Relaxed point defects in TaHfB4 (R3m)

Each is one defect in a periodic cell, named by the atoms that it adds and removes. Nearby atoms may have rearranged, and its site needn't be the most stable one. Unless it was free, the lattice is the bulk crystal's, which may come from another functional.

One interstitial H atom (B48HHf12Ta12), relaxed in r2SCAN with the lattice free:
73
Lattice="3.102 5.3728 0 6.204 0 0 -15.51 -8.9547 -20.9899" pbc="T T T"
Ta -10.865 -6.268 -20.967
Ta -7.763 -6.264 -20.96
Ta -9.311 -3.584 -20.96
Ta -6.215 -3.584 -20.96
B -13.967 -8.059 -19.348
B -10.865 -8.059 -19.345
B -12.417 -7.164 -19.314
B -9.313 -7.164 -19.314
B -12.416 -5.372 -19.345
B -9.314 -5.372 -19.345
B -10.865 -4.476 -19.314
B -7.763 -4.477 -19.31
Hf -10.865 -6.268 -17.565
Hf -7.763 -6.268 -17.562
Hf -9.314 -3.582 -17.562
Hf -6.212 -3.582 -17.562
B -9.314 -5.373 -15.85
B -6.212 -5.373 -15.85
B -7.763 -2.686 -15.85
B -7.763 -4.477 -15.844
B -4.661 -4.477 -15.845
B -4.661 -2.686 -15.849
B -6.212 -1.791 -15.845
B -3.11 -1.791 -15.845
Ta -6.212 -3.582 -14.193
Ta -3.11 -3.582 -14.193
Ta -4.661 -0.895 -14.193
Ta -1.559 -0.895 -14.194
B -7.763 -4.477 -12.544
B -4.661 -4.477 -12.544
B -4.661 -2.686 -12.543
B -1.559 -2.686 -12.544
B -6.212 -1.791 -12.544
B -3.11 -1.791 -12.544
B -3.11 0 -12.544
B -0.008 0 -12.544
Hf -6.212 -3.582 -10.819
Hf -3.11 -3.582 -10.819
Hf -4.661 -0.895 -10.819
Hf -1.559 -0.895 -10.82
B -4.661 -2.686 -9.063
B -1.559 -2.685 -9.06
B -3.109 -1.79 -9.057
B -0.009 -1.79 -9.057
B -3.109 0 -9.06
B -0.009 0 -9.06
B -1.559 0.895 -9.057
B 1.543 0.896 -9.058
Hf -1.559 -0.895 -7.309
Hf 1.543 -0.897 -7.321
Hf -0.009 1.792 -7.321
Hf 3.095 1.792 -7.32
B -0.002 0.004 -5.559
B 3.088 0.004 -5.558
B 1.543 0.896 -5.606
B 1.543 2.68 -5.558
B 4.645 2.687 -5.576
B -3.112 -1.792 -5.538
B -0.006 -1.792 -5.538
B -1.559 0.898 -5.538
Ta -1.559 -0.895 -3.904
Ta 1.543 -0.899 -3.904
Ta -0.011 1.793 -3.904
Ta 3.097 1.793 -3.904
H 1.543 0.896 -3.192
B -0.032 -0.014 -2.214
B 3.118 -0.014 -2.213
B 1.543 2.715 -2.213
B 4.645 2.686 -2.233
B 3.107 1.798 -1.635
B 6.183 1.799 -1.635
B 4.645 4.463 -1.635
B 7.747 4.478 -1.637
